Relaxed surfaces of ScZrSn2Ba2 (P-4m2)

Miller indices refer to the conventional cell with roughly a = 4.8 Å, c = 8.8 Å. A slab's termination, or an adsorbate's site, needn't be the most stable one. Unless it was free, the lattice is the bulk crystal's, which may come from another functional.

A (223) slab (32 Ba, 16 Sc, 32 Sn and 16 Zr atoms), relaxed in r2SCAN+rVV10 with the first 36 atoms held:
96
Lattice="6.7343 0 0 0 40.8451 0 0 0 28.5378" pbc="T T F"
Sn 1.684 10.21 12.29
Sn 5.051 30.633 12.29
Ba 5.051 4.199 12.743
Ba 1.684 24.621 12.743
Sc 0 7.713 12.806
Zr 3.367 7.713 12.806
Zr 0 28.136 12.806
Sc 3.367 28.136 12.806
Ba 5.051 11.228 12.869
Ba 1.684 31.65 12.869
Sn 1.684 5.216 13.322
Sn 5.051 25.639 13.322
Sn 5.051 19.589 13.753
Sn 1.684 40.011 13.753
Ba 1.684 13.577 14.206
Ba 5.051 34 14.206
Ba 5.051 0.184 14.332
Zr 0 17.092 14.269
Sc 3.367 17.092 14.269
Ba 1.684 20.606 14.332
Sc 0 37.514 14.269
Zr 3.367 37.514 14.269
Sn 5.051 14.595 14.785
Sn 1.684 35.017 14.785
Sn 5.051 8.545 15.216
Sn 1.684 28.967 15.216
Ba 1.684 2.533 15.669
Zr 0 6.048 15.732
Sc 3.367 6.048 15.732
Ba 5.051 22.956 15.669
Sc 0 26.47 15.732
Zr 3.367 26.47 15.732
Ba 1.684 9.562 15.795
Ba 5.051 29.985 15.795
Sn 5.051 3.551 16.248
Sn 1.684 23.973 16.248
Sn 1.751 2.542 8.098
Ba 5.088 3.611 8.176
Ba 5.03 37.629 8.298
Zr 3.428 0.204 8.633
Sc 6.723 0.243 8.602
Sn 1.68 38.677 8.987
Sn 1.734 32.199 9.436
Sn 5.075 11.736 9.457
Ba 1.688 12.804 9.614
Ba 1.664 5.864 9.726
Ba 5.081 33.175 9.688
Ba 5.029 26.404 9.802
Sc 3.365 9.374 10.011
Zr 3.394 29.835 9.987
Sc 6.719 29.866 9.974
Zr 6.678 9.365 10.057
Sn 5.028 6.868 10.333
Sn 1.674 27.458 10.416
Sn 5.084 0.961 10.95
Sn 1.715 21.053 10.906
Ba 5.066 22.032 11.145
Ba 1.684 35.664 11.093
Ba 5.025 15.171 11.189
Sc 3.39 39.219 11.404
Zr 6.69 39.215 11.367
Ba 1.716 1.924 11.545
Zr 3.333 18.688 11.516
Sc 6.724 18.697 11.478
Sn 1.66 16.203 11.793
Sn 5.046 36.685 11.768
Sn 5.027 38.403 16.745
Sn 1.678 17.92 16.77
Ba 5.083 11.837 16.993
Zr 6.7 35.917 17.022
Sc 0.023 15.387 17.134
Sc 3.357 35.909 17.059
Zr 3.323 15.391 17.171
Ba 1.658 39.435 17.349
Ba 5.051 18.942 17.445
Ba 1.699 32.574 17.393
Sn 1.717 12.799 17.588
Sn 5.082 33.553 17.631
Sn 5.041 27.148 18.122
Sn 1.66 6.893 18.205
Zr 3.31 4.395 18.48
Sc 6.732 4.386 18.527
Sc 3.351 24.74 18.564
Zr 0.027 24.77 18.551
Ba 1.662 28.202 18.736
Ba 5.031 7.897 18.812
Ba 5.055 0.956 18.924
Ba 1.714 21.431 18.85
Sn 1.708 2.024 19.08
Sn 5.102 22.407 19.102
Sn 5.047 15.929 19.55
Sc 3.356 13.517 19.935
Zr 0.061 13.557 19.905
Ba 1.663 16.977 20.24
Ba 1.721 10.149 20.362
Sn 5.118 11.219 20.439
